Relaxed structures from a DFT study of the reaction Ge (adatom) + Si (top layer) → Ge (top layer) + Si (adatom) (incorporation of an adatom) on clean Si(001)-2×1, strained by +3.0% in its plane

They can include metastable forms and reference structures, such as a clean host or a free molecule. Learned potentials proposed many of the starting structures, and made any amorphous part.

A slab (GeH32Si112), relaxed in r2SCAN+rVV10 with the first 64 atoms held:
145
Lattice="15.836 0 0 0 15.836 0 0 0 22.5" pbc="T T F"
H 1.98 0.826 6
H 5.939 0.826 6
H 9.898 0.826 6
H 13.857 0.826 6
H 1.98 3.134 6
H 5.939 3.134 6
H 9.898 3.134 6
H 13.857 3.134 6
H 1.98 4.785 6
H 5.939 4.785 6
H 9.898 4.785 6
H 13.857 4.785 6
H 1.98 7.093 6
H 5.939 7.093 6
H 9.898 7.093 6
H 13.857 7.093 6
H 1.98 8.743 6
H 5.939 8.743 6
H 9.898 8.743 6
H 13.857 8.743 6
H 1.98 11.052 6
H 5.939 11.052 6
H 9.898 11.052 6
H 13.857 11.052 6
H 1.98 12.703 6
H 5.939 12.703 6
H 9.898 12.703 6
H 13.857 12.703 6
H 1.98 15.011 6
H 5.939 15.011 6
H 9.898 15.011 6
H 13.857 15.011 6
Si 1.98 1.98 6.943
Si 5.939 1.98 6.943
Si 9.898 1.98 6.943
Si 13.857 1.98 6.943
Si 1.98 5.939 6.943
Si 5.939 5.939 6.943
Si 9.898 5.939 6.943
Si 13.857 5.939 6.943
Si 1.98 9.898 6.943
Si 5.939 9.898 6.943
Si 9.898 9.898 6.943
Si 13.857 9.898 6.943
Si 1.98 13.857 6.943
Si 5.939 13.857 6.943
Si 9.898 13.857 6.943
Si 13.857 13.857 6.943
Si 0 1.98 8.273
Si 3.959 1.98 8.273
Si 7.918 1.98 8.273
Si 11.877 1.98 8.273
Si 0 5.939 8.273
Si 3.959 5.939 8.273
Si 7.918 5.939 8.273
Si 11.877 5.939 8.273
Si 0 9.898 8.273
Si 3.959 9.898 8.273
Si 7.918 9.898 8.273
Si 11.877 9.898 8.273
Si 0 13.857 8.273
Si 3.959 13.857 8.273
Si 7.918 13.857 8.273
Si 11.877 13.857 8.273
Si 3.974 0 9.596
Si 7.886 0.01 9.627
Si 11.885 0.01 9.615
Si 15.777 0.005 9.595
Si 0.003 3.949 9.583
Si 4.012 3.956 9.584
Si 7.899 3.956 9.6
Si 11.925 3.961 9.595
Si 3.972 7.92 9.591
Si 7.87 7.919 9.607
Si 11.888 7.914 9.598
Si 15.799 7.927 9.57
Si 4.014 11.879 9.594
Si 7.913 11.869 9.617
Si 11.908 11.87 9.616
Si 15.807 11.871 9.612
Si 1.948 0 10.817
Si 2.014 3.959 10.818
Si 9.917 3.984 10.832
Si 1.95 7.921 10.812
Si 2.006 11.875 10.82
Si 9.892 0.042 10.909
Si 9.878 7.906 10.858
Si 9.92 11.823 10.891
Si 5.908 0.001 11.029
Si 13.83 0.015 11.029
Si 13.902 3.939 10.983
Si 5.946 3.958 11.01
Si 5.899 7.924 11.016
Si 13.864 7.936 10.967
Si 5.955 11.876 11.026
Si 13.855 11.855 11.051
Si 1.976 1.979 12.099
Si 1.969 5.941 12.096
Si 9.83 5.934 12.127
Si 1.972 9.895 12.103
Si 9.888 13.831 12.139
Si 1.974 13.857 12.101
Si 9.915 2.061 12.177
Si 9.888 9.848 12.207
Si 13.935 5.945 12.268
Si 5.904 1.987 12.4
Si 13.869 1.998 12.423
Si 5.887 5.934 12.373
Si 5.922 9.898 12.403
Si 13.846 9.85 12.436
Si 5.922 13.859 12.409
Si 13.873 13.865 12.396
Si 11.851 5.948 13.372
Si 0.133 1.883 13.619
Si 7.988 1.925 13.627
Si 3.815 2.085 13.624
Si 3.812 5.843 13.607
Si 0.113 6.041 13.603
Si 7.944 6.066 13.594
Si 0.123 9.779 13.619
Si 7.984 9.751 13.637
Si 3.823 9.991 13.613
Si 3.822 13.76 13.618
Si 8.021 13.937 13.618
Si 11.78 13.861 13.591
Si 0.128 13.956 13.618
Si 11.802 2.147 13.709
Si 11.768 9.694 13.721
Si 2.945 0.002 14.331
Si 10.826 0.089 14.274
Si 0.998 3.968 14.317
Si 8.755 4.015 14.276
Si 2.935 7.917 14.324
Si 0.992 11.866 14.321
Si 8.698 11.843 14.401
Si 10.951 11.804 14.362
Si 11.067 4.158 14.801
Si 10.897 7.694 14.801
Si 8.62 0.024 14.919
Si 0.72 0.001 14.975
Si 3.22 3.971 14.977
Si 0.707 7.904 14.982
Si 3.216 11.873 14.961
Ge 8.447 7.879 15.185
Si 12.263 5.99 15.742

A slab (GeH32Si112), relaxed in r2SCAN+rVV10 with the first 64 atoms held:
145
Lattice="15.836 0 0 0 15.836 0 0 0 22.5" pbc="T T F"
H 1.98 0.826 6
H 5.939 0.826 6
H 9.898 0.826 6
H 13.857 0.826 6
H 1.98 3.134 6
H 5.939 3.134 6
H 9.898 3.134 6
H 13.857 3.134 6
H 1.98 4.785 6
H 5.939 4.785 6
H 9.898 4.785 6
H 13.857 4.785 6
H 1.98 7.093 6
H 5.939 7.093 6
H 9.898 7.093 6
H 13.857 7.093 6
H 1.98 8.743 6
H 5.939 8.743 6
H 9.898 8.743 6
H 13.857 8.743 6
H 1.98 11.052 6
H 5.939 11.052 6
H 9.898 11.052 6
H 13.857 11.052 6
H 1.98 12.703 6
H 5.939 12.703 6
H 9.898 12.703 6
H 13.857 12.703 6
H 1.98 15.011 6
H 5.939 15.011 6
H 9.898 15.011 6
H 13.857 15.011 6
Si 1.98 1.98 6.943
Si 5.939 1.98 6.943
Si 9.898 1.98 6.943
Si 13.857 1.98 6.943
Si 1.98 5.939 6.943
Si 5.939 5.939 6.943
Si 9.898 5.939 6.943
Si 13.857 5.939 6.943
Si 1.98 9.898 6.943
Si 5.939 9.898 6.943
Si 9.898 9.898 6.943
Si 13.857 9.898 6.943
Si 1.98 13.857 6.943
Si 5.939 13.857 6.943
Si 9.898 13.857 6.943
Si 13.857 13.857 6.943
Si 0 1.98 8.273
Si 3.959 1.98 8.273
Si 7.918 1.98 8.273
Si 11.877 1.98 8.273
Si 0 5.939 8.273
Si 3.959 5.939 8.273
Si 7.918 5.939 8.273
Si 11.877 5.939 8.273
Si 0 9.898 8.273
Si 3.959 9.898 8.273
Si 7.918 9.898 8.273
Si 11.877 9.898 8.273
Si 0 13.857 8.273
Si 3.959 13.857 8.273
Si 7.918 13.857 8.273
Si 11.877 13.857 8.273
Si 4.004 0 9.584
Si 3.98 3.958 9.604
Si 7.898 3.968 9.626
Si 11.892 3.963 9.612
Si 15.773 3.962 9.601
Si 4 7.915 9.582
Si 7.882 7.919 9.595
Si 11.902 7.923 9.615
Si 15.828 7.908 9.585
Si 3.976 11.879 9.594
Si 7.87 11.876 9.601
Si 11.902 11.876 9.589
Si 15.805 11.888 9.569
Si 7.915 15.827 9.614
Si 11.917 15.828 9.618
Si 15.807 15.834 9.609
Si 2.005 0.001 10.818
Si 1.948 3.959 10.819
Si 2.005 7.914 10.818
Si 9.886 11.849 10.825
Si 1.955 11.879 10.815
Si 9.906 4.009 10.895
Si 9.872 7.923 10.857
Si 9.922 15.807 10.894
Si 5.948 -0.001 11.002
Si 5.927 3.966 11.035
Si 13.829 3.973 11.046
Si 5.929 7.908 11.001
Si 13.893 7.894 10.992
Si 5.912 11.87 11.019
Si 13.872 11.904 10.968
Si 13.868 15.83 11.057
Si 1.98 1.979 12.102
Si 1.975 5.937 12.105
Si 1.97 9.898 12.095
Si 9.83 9.902 12.132
Si 1.98 13.857 12.098
Si 9.934 1.997 12.153
Si 9.903 5.987 12.204
Si 9.957 13.783 12.152
Si 13.944 9.911 12.262
Si 5.914 1.963 12.391
Si 13.863 1.989 12.429
Si 5.93 5.952 12.411
Si 13.847 5.959 12.443
Si 5.884 9.881 12.378
Si 13.868 13.829 12.429
Si 5.894 13.862 12.38
Si 11.863 9.894 13.362
Si 3.825 1.877 13.621
Si 8.01 1.972 13.595
Si 0.134 2.078 13.624
Si 0.125 5.84 13.62
Si 3.827 6.048 13.615
Si 8 6.09 13.647
Si 7.936 9.737 13.616
Si 3.81 9.788 13.607
Si 0.117 9.994 13.601
Si 0.137 13.752 13.618
Si 7.986 13.814 13.583
Si 3.818 13.959 13.624
Si 11.776 1.946 13.658
Si 11.764 6.082 13.712
Si 11.787 13.787 13.694
Si 8.842 11.754 14.242
Si 2.961 3.964 14.326
Si 8.857 4.027 14.322
Si 0.997 7.919 14.319
Si 2.946 11.872 14.319
Si 1.012 15.834 14.33
Si 9.035 15.8 14.275
Si 11.093 3.997 14.622
Si 10.955 8.119 14.793
Si 11.154 11.711 14.785
Si 11.229 15.793 14.881
Si 3.237 0.001 14.993
Si 0.736 3.96 14.972
Si 3.22 7.921 14.981
Si 0.721 11.866 14.963
Ge 8.504 7.945 15.187
Si 12.301 9.839 15.73

A slab (GeH32Si112), relaxed in r2SCAN+rVV10 with the first 64 atoms held:
145
Lattice="15.836 0 0 0 15.836 0 0 0 22.5" pbc="T T F"
H 1.98 0.826 6
H 5.939 0.826 6
H 9.898 0.826 6
H 13.857 0.826 6
H 1.98 3.134 6
H 5.939 3.134 6
H 9.898 3.134 6
H 13.857 3.134 6
H 1.98 4.785 6
H 5.939 4.785 6
H 9.898 4.785 6
H 13.857 4.785 6
H 1.98 7.093 6
H 5.939 7.093 6
H 9.898 7.093 6
H 13.857 7.093 6
H 1.98 8.743 6
H 5.939 8.743 6
H 9.898 8.743 6
H 13.857 8.743 6
H 1.98 11.052 6
H 5.939 11.052 6
H 9.898 11.052 6
H 13.857 11.052 6
H 1.98 12.703 6
H 5.939 12.703 6
H 9.898 12.703 6
H 13.857 12.703 6
H 1.98 15.011 6
H 5.939 15.011 6
H 9.898 15.011 6
H 13.857 15.011 6
Si 1.98 1.98 6.943
Si 5.939 1.98 6.943
Si 9.898 1.98 6.943
Si 13.857 1.98 6.943
Si 1.98 5.939 6.943
Si 5.939 5.939 6.943
Si 9.898 5.939 6.943
Si 13.857 5.939 6.943
Si 1.98 9.898 6.943
Si 5.939 9.898 6.943
Si 9.898 9.898 6.943
Si 13.857 9.898 6.943
Si 1.98 13.857 6.943
Si 5.939 13.857 6.943
Si 9.898 13.857 6.943
Si 13.857 13.857 6.943
Si 0 1.98 8.273
Si 3.959 1.98 8.273
Si 7.918 1.98 8.273
Si 11.877 1.98 8.273
Si 0 5.939 8.273
Si 3.959 5.939 8.273
Si 7.918 5.939 8.273
Si 11.877 5.939 8.273
Si 0 9.898 8.273
Si 3.959 9.898 8.273
Si 7.918 9.898 8.273
Si 11.877 9.898 8.273
Si 0 13.857 8.273
Si 3.959 13.857 8.273
Si 7.918 13.857 8.273
Si 11.877 13.857 8.273
Si 7.874 0 9.585
Si 3.98 3.967 9.622
Si 7.899 3.963 9.61
Si 11.941 3.966 9.607
Si 15.825 3.963 9.609
Si 3.993 7.919 9.597
Si 7.873 7.915 9.579
Si 11.885 7.908 9.585
Si 15.815 7.925 9.611
Si 4.004 11.876 9.599
Si 7.902 11.873 9.6
Si 11.906 11.886 9.572
Si 15.812 11.876 9.586
Si 3.959 15.827 9.614
Si 11.905 15.833 9.607
Si 15.793 15.828 9.615
Si 9.875 0.001 10.819
Si 9.932 3.977 10.833
Si 9.867 7.915 10.812
Si 1.989 11.857 10.822
Si 9.924 11.862 10.829
Si 1.974 4 10.892
Si 2.003 7.93 10.862
Si 1.95 15.805 10.892
Si 5.928 -0.002 11
Si 5.947 3.967 11.034
Si 13.894 3.975 11.048
Si 5.947 7.908 11.002
Si 13.826 7.897 10.984
Si 5.959 11.865 11.018
Si 13.844 11.905 10.966
Si 13.845 15.827 11.054
Si 9.902 1.983 12.102
Si 9.893 5.958 12.125
Si 2.04 9.915 12.136
Si 9.897 9.879 12.114
Si 1.923 13.787 12.149
Si 9.901 13.854 12.1
Si 1.945 1.994 12.151
Si 1.977 5.981 12.194
Si 13.778 9.909 12.255
Si 5.961 1.963 12.388
Si 13.852 1.985 12.425
Si 5.955 5.951 12.409
Si 13.88 5.97 12.437
Si 5.998 9.878 12.379
Si 13.852 13.825 12.43
Si 5.98 13.859 12.373
Si 0.011 9.894 13.371
Si 8.052 1.887 13.61
Si 3.865 1.976 13.591
Si 11.748 2.087 13.619
Si 11.773 5.868 13.621
Si 3.877 6.084 13.63
Si 8.037 6.056 13.642
Si 3.948 9.722 13.617
Si 8.052 9.777 13.635
Si 11.777 9.969 13.602
Si 11.746 13.742 13.616
Si 3.891 13.804 13.572
Si 8.057 13.946 13.612
Si 0.1 1.907 13.656
Si 0.125 6.105 13.712
Si 0.1 13.781 13.697
Si 8.914 3.983 14.307
Si 3.059 11.747 14.27
Si 8.923 11.851 14.303
Si 2.86 15.792 14.282
Si 10.886 15.832 14.323
Si 3.073 4.021 14.397
Si 10.904 7.921 14.372
Si 0.829 3.99 14.489
Si 0.982 8.123 14.791
Si 0.745 11.71 14.777
Si 8.663 -0.001 14.941
Si 11.149 11.85 14.95
Si 0.663 15.776 14.9
Si 11.14 3.977 14.958
Si 3.366 7.929 15.044
Ge 8.584 7.92 15.203
Si 15.469 9.824 15.74

A slab (GeH32Si112), relaxed in r2SCAN+rVV10 with the first 64 atoms held:
145
Lattice="15.836 0 0 0 15.836 0 0 0 22.5" pbc="T T F"
H 1.98 0.826 6
H 5.939 0.826 6
H 9.898 0.826 6
H 13.857 0.826 6
H 1.98 3.134 6
H 5.939 3.134 6
H 9.898 3.134 6
H 13.857 3.134 6
H 1.98 4.785 6
H 5.939 4.785 6
H 9.898 4.785 6
H 13.857 4.785 6
H 1.98 7.093 6
H 5.939 7.093 6
H 9.898 7.093 6
H 13.857 7.093 6
H 1.98 8.743 6
H 5.939 8.743 6
H 9.898 8.743 6
H 13.857 8.743 6
H 1.98 11.052 6
H 5.939 11.052 6
H 9.898 11.052 6
H 13.857 11.052 6
H 1.98 12.703 6
H 5.939 12.703 6
H 9.898 12.703 6
H 13.857 12.703 6
H 1.98 15.011 6
H 5.939 15.011 6
H 9.898 15.011 6
H 13.857 15.011 6
Si 1.98 1.98 6.943
Si 5.939 1.98 6.943
Si 9.898 1.98 6.943
Si 13.857 1.98 6.943
Si 1.98 5.939 6.943
Si 5.939 5.939 6.943
Si 9.898 5.939 6.943
Si 13.857 5.939 6.943
Si 1.98 9.898 6.943
Si 5.939 9.898 6.943
Si 9.898 9.898 6.943
Si 13.857 9.898 6.943
Si 1.98 13.857 6.943
Si 5.939 13.857 6.943
Si 9.898 13.857 6.943
Si 13.857 13.857 6.943
Si 0 1.98 8.273
Si 3.959 1.98 8.273
Si 7.918 1.98 8.273
Si 11.877 1.98 8.273
Si 0 5.939 8.273
Si 3.959 5.939 8.273
Si 7.918 5.939 8.273
Si 11.877 5.939 8.273
Si 0 9.898 8.273
Si 3.959 9.898 8.273
Si 7.918 9.898 8.273
Si 11.877 9.898 8.273
Si 0 13.857 8.273
Si 3.959 13.857 8.273
Si 7.918 13.857 8.273
Si 11.877 13.857 8.273
Si 3.999 0.003 9.581
Si 7.885 -0.001 9.598
Si 15.827 0.01 9.583
Si 3.978 3.959 9.605
Si 7.894 3.951 9.626
Si 11.887 3.956 9.612
Si 15.769 3.956 9.604
Si 4.007 7.918 9.585
Si 7.917 7.926 9.615
Si 11.923 7.926 9.613
Si 15.81 7.922 9.608
Si 3.976 11.877 9.596
Si 7.873 11.877 9.603
Si 11.902 11.877 9.588
Si 15.804 11.865 9.57
Si 11.902 15.829 9.612
Si 2.003 0.004 10.818
Si 1.945 3.959 10.82
Si 2.006 7.917 10.818
Si 1.954 11.875 10.816
Si 9.89 11.89 10.828
Si 9.901 3.925 10.897
Si 9.93 7.946 10.886
Si 9.878 15.823 10.862
Si 5.928 0.012 11.001
Si 13.891 0.021 10.989
Si 5.923 3.953 11.037
Si 5.951 7.919 11.007
Si 13.87 11.848 10.969
Si 5.913 11.888 11.021
Si 13.82 3.945 11.05
Si 13.87 7.929 11.053
Si 1.97 1.98 12.107
Si 1.977 5.939 12.102
Si 1.978 9.896 12.1
Si 9.838 13.836 12.14
Si 1.967 13.857 12.095
Si 9.897 1.937 12.195
Si 9.935 5.931 12.156
Si 9.959 9.957 12.155
Si 13.941 13.843 12.262
Si 5.923 1.966 12.414
Si 13.839 1.951 12.442
Si 13.861 5.938 12.425
Si 5.91 5.953 12.398
Si 5.891 9.897 12.379
Si 13.859 9.926 12.433
Si 5.878 13.881 12.381
Si 11.869 13.854 13.375
Si 3.82 1.872 13.619
Si 8.007 1.851 13.631
Si 0.116 2.076 13.62
Si 0.129 5.843 13.622
Si 8.012 5.905 13.587
Si 3.82 6.041 13.624
Si 3.816 9.798 13.624
Si 0.132 10.003 13.617
Si 7.986 9.976 13.563
Si 0.114 13.759 13.6
Si 3.804 13.968 13.612
Si 7.926 14.048 13.622
Si 11.754 1.807 13.715
Si 11.784 6.048 13.666
Si 11.777 9.951 13.706
Si 0.989 -0.001 14.322
Si 2.952 3.955 14.327
Si 1.007 7.922 14.331
Si 2.942 11.884 14.319
Si 8.819 12.026 14.27
Si 11.011 3.941 14.4
Ge 9.016 7.959 14.39
Si 8.764 3.9 14.499
Si 11.135 12.037 14.775
Si 10.888 15.625 14.798
Si 3.212 -0.001 14.983
Si 8.506 0.003 15.043
Si 0.727 3.959 14.971
Si 3.233 7.919 14.99
Si 11.294 7.982 15.006
Si 0.718 11.887 14.964
Si 12.243 13.927 15.744

A slab (GeH32Si112), relaxed in r2SCAN+rVV10 with the first 64 atoms held:
145
Lattice="15.836 0 0 0 15.836 0 0 0 22.5" pbc="T T F"
H 1.98 0.826 6
H 5.939 0.826 6
H 9.898 0.826 6
H 13.857 0.826 6
H 1.98 3.134 6
H 5.939 3.134 6
H 9.898 3.134 6
H 13.857 3.134 6
H 1.98 4.785 6
H 5.939 4.785 6
H 9.898 4.785 6
H 13.857 4.785 6
H 1.98 7.093 6
H 5.939 7.093 6
H 9.898 7.093 6
H 13.857 7.093 6
H 1.98 8.743 6
H 5.939 8.743 6
H 9.898 8.743 6
H 13.857 8.743 6
H 1.98 11.052 6
H 5.939 11.052 6
H 9.898 11.052 6
H 13.857 11.052 6
H 1.98 12.703 6
H 5.939 12.703 6
H 9.898 12.703 6
H 13.857 12.703 6
H 1.98 15.011 6
H 5.939 15.011 6
H 9.898 15.011 6
H 13.857 15.011 6
Si 1.98 1.98 6.943
Si 5.939 1.98 6.943
Si 9.898 1.98 6.943
Si 13.857 1.98 6.943
Si 1.98 5.939 6.943
Si 5.939 5.939 6.943
Si 9.898 5.939 6.943
Si 13.857 5.939 6.943
Si 1.98 9.898 6.943
Si 5.939 9.898 6.943
Si 9.898 9.898 6.943
Si 13.857 9.898 6.943
Si 1.98 13.857 6.943
Si 5.939 13.857 6.943
Si 9.898 13.857 6.943
Si 13.857 13.857 6.943
Si 0 1.98 8.273
Si 3.959 1.98 8.273
Si 7.918 1.98 8.273
Si 11.877 1.98 8.273
Si 0 5.939 8.273
Si 3.959 5.939 8.273
Si 7.918 5.939 8.273
Si 11.877 5.939 8.273
Si 0 9.898 8.273
Si 3.959 9.898 8.273
Si 7.918 9.898 8.273
Si 11.877 9.898 8.273
Si 0 13.857 8.273
Si 3.959 13.857 8.273
Si 7.918 13.857 8.273
Si 11.877 13.857 8.273
Si 7.896 0.007 9.615
Si 11.909 0.001 9.598
Si 3.991 3.97 9.568
Si 7.895 3.96 9.589
Si 11.923 3.959 9.603
Si 15.82 3.959 9.595
Si 3.987 7.915 9.608
Si 7.872 7.91 9.615
Si 11.879 7.909 9.616
Si 15.791 7.918 9.582
Si 4.024 11.881 9.602
Si 7.906 11.88 9.612
Si 11.898 11.884 9.626
Si 15.816 11.877 9.605
Si 3.968 15.826 9.582
Si 15.797 15.833 9.58
Si 2.005 3.961 10.816
Si 9.908 3.951 10.831
Si 1.954 7.919 10.816
Si 2.012 11.877 10.82
Si 1.956 15.833 10.816
Si 9.921 0.016 10.868
Si 9.866 7.889 10.89
Si 9.891 11.909 10.898
Si 13.883 3.949 11.02
Si 5.923 3.988 10.967
Si 13.849 7.916 11
Si 5.971 11.89 11.048
Si 13.87 11.881 11.035
Si 5.902 15.815 10.987
Si 13.867 15.825 10.999
Si 5.925 7.908 11.055
Si 1.991 1.979 12.094
Si 9.954 2.004 12.14
Si 1.981 5.94 12.099
Si 1.981 9.896 12.101
Si 1.988 13.857 12.105
Si 9.829 5.882 12.161
Si 9.851 9.904 12.159
Si 9.892 13.897 12.199
Si 5.849 1.993 12.257
Si 13.919 1.957 12.378
Si 5.936 5.908 12.432
Si 13.906 5.943 12.374
Si 5.935 9.901 12.425
Si 13.883 9.878 12.39
Si 5.952 13.883 12.439
Si 13.877 13.871 12.408
Si 7.92 1.971 13.369
Si 11.869 1.807 13.616
Si 0.155 1.87 13.611
Si 3.844 2.078 13.6
Si 3.828 5.833 13.617
Si 11.816 5.896 13.573
Si 0.143 6.039 13.623
Si 0.136 9.792 13.621
Si 11.784 9.873 13.586
Si 3.829 9.993 13.619
Si 3.84 13.759 13.619
Si 0.14 13.965 13.618
Si 11.797 13.983 13.627
Si 8.011 5.874 13.709
Si 8.009 9.809 13.667
Si 8.033 14.02 13.713
Si 10.964 3.834 14.245
Si 2.969 0.002 14.321
Si 1.018 3.954 14.316
Si 2.952 7.913 14.33
Si 10.749 7.864 14.294
Si 1.006 11.88 14.32
Si 8.749 11.898 14.449
Si 10.996 11.918 14.404
Si 8.883 0.205 14.789
Si 8.652 3.793 14.766
Si 0.746 0.002 14.982
Si 11.267 0.005 15.013
Si 3.242 3.95 14.967
Si 0.726 7.917 14.99
Si 3.229 11.877 14.97
Ge 8.507 7.855 15.126
Si 7.543 1.915 15.74

A slab (GeH32Si112), relaxed in r2SCAN+rVV10 with the first 64 atoms held:
145
Lattice="15.836 0 0 0 15.836 0 0 0 22.5" pbc="T T F"
H 1.98 0.826 6
H 5.939 0.826 6
H 9.898 0.826 6
H 13.857 0.826 6
H 1.98 3.134 6
H 5.939 3.134 6
H 9.898 3.134 6
H 13.857 3.134 6
H 1.98 4.785 6
H 5.939 4.785 6
H 9.898 4.785 6
H 13.857 4.785 6
H 1.98 7.093 6
H 5.939 7.093 6
H 9.898 7.093 6
H 13.857 7.093 6
H 1.98 8.743 6
H 5.939 8.743 6
H 9.898 8.743 6
H 13.857 8.743 6
H 1.98 11.052 6
H 5.939 11.052 6
H 9.898 11.052 6
H 13.857 11.052 6
H 1.98 12.703 6
H 5.939 12.703 6
H 9.898 12.703 6
H 13.857 12.703 6
H 1.98 15.011 6
H 5.939 15.011 6
H 9.898 15.011 6
H 13.857 15.011 6
Si 1.98 1.98 6.943
Si 5.939 1.98 6.943
Si 9.898 1.98 6.943
Si 13.857 1.98 6.943
Si 1.98 5.939 6.943
Si 5.939 5.939 6.943
Si 9.898 5.939 6.943
Si 13.857 5.939 6.943
Si 1.98 9.898 6.943
Si 5.939 9.898 6.943
Si 9.898 9.898 6.943
Si 13.857 9.898 6.943
Si 1.98 13.857 6.943
Si 5.939 13.857 6.943
Si 9.898 13.857 6.943
Si 13.857 13.857 6.943
Si 0 1.98 8.273
Si 3.959 1.98 8.273
Si 7.918 1.98 8.273
Si 11.877 1.98 8.273
Si 0 5.939 8.273
Si 3.959 5.939 8.273
Si 7.918 5.939 8.273
Si 11.877 5.939 8.273
Si 0 9.898 8.273
Si 3.959 9.898 8.273
Si 7.918 9.898 8.273
Si 11.877 9.898 8.273
Si 0 13.857 8.273
Si 3.959 13.857 8.273
Si 7.918 13.857 8.273
Si 11.877 13.857 8.273
Si 4.016 0.001 9.595
Si 7.902 0.001 9.599
Si 3.978 3.96 9.606
Si 7.866 3.962 9.605
Si 11.889 3.962 9.608
Si 15.78 3.957 9.592
Si 4.012 7.913 9.587
Si 7.906 7.918 9.606
Si 11.93 7.922 9.605
Si 15.822 7.916 9.596
Si 3.968 11.88 9.599
Si 7.863 11.876 9.6
Si 11.896 11.875 9.602
Si 15.774 11.878 9.595
Si 11.935 15.834 9.598
Si 15.818 15.834 9.605
Si 2.012 -0.001 10.821
Si 9.926 0.001 10.82
Si 1.948 3.957 10.82
Si 9.866 3.982 10.846
Si 2.01 7.914 10.817
Si 9.924 7.938 10.846
Si 1.943 11.877 10.821
Si 9.872 11.87 10.826
Si 5.963 0.006 11.028
Si 5.919 3.962 11.042
Si 13.839 3.954 11.026
Si 5.953 7.901 11.011
Si 13.889 7.909 11.026
Si 5.909 11.879 11.023
Si 13.834 11.87 11.035
Si 13.878 15.828 11.043
Si 1.983 1.978 12.106
Si 9.91 1.984 12.113
Si 1.985 5.937 12.103
Si 9.917 5.963 12.147
Si 1.973 9.894 12.1
Si 9.929 9.915 12.141
Si 1.976 13.856 12.106
Si 9.922 13.851 12.095
Si 5.94 1.979 12.424
Si 13.863 1.978 12.416
Si 5.945 5.947 12.431
Si 13.87 5.926 12.406
Si 5.895 9.879 12.371
Si 13.861 9.884 12.407
Si 13.842 13.844 12.435
Si 5.924 13.862 12.41
Si 3.833 1.878 13.626
Si 11.763 1.898 13.621
Si 0.132 2.074 13.622
Si 8.05 2.087 13.624
Si 0.133 5.835 13.616
Si 3.833 6.037 13.622
Si 11.8 6.072 13.643
Si 3.819 9.792 13.612
Si 11.778 9.825 13.63
Si 0.124 9.99 13.615
Si 7.974 9.972 13.569
Si 0.122 13.755 13.626
Si 8.051 13.85 13.586
Si 11.714 13.914 13.633
Si 3.826 13.959 13.627
Si 8.052 5.875 13.651
Si 2.955 3.957 14.332
Si 10.922 3.999 14.323
Si 1.009 7.914 14.327
Si 2.952 11.875 14.326
Si 1.01 15.832 14.334
Si 8.969 0.04 14.353
Ge 8.982 7.977 14.496
Si 8.596 11.88 14.788
Si 11.221 11.851 14.769
Si 8.689 3.976 14.937
Si 3.236 0.001 14.991
Si 11.189 0 14.972
Si 0.731 3.957 14.974
Si 3.233 7.916 14.979
Si 0.729 11.87 14.97
Si 11.331 7.953 15.099
Si 9.913 10.837 16.354
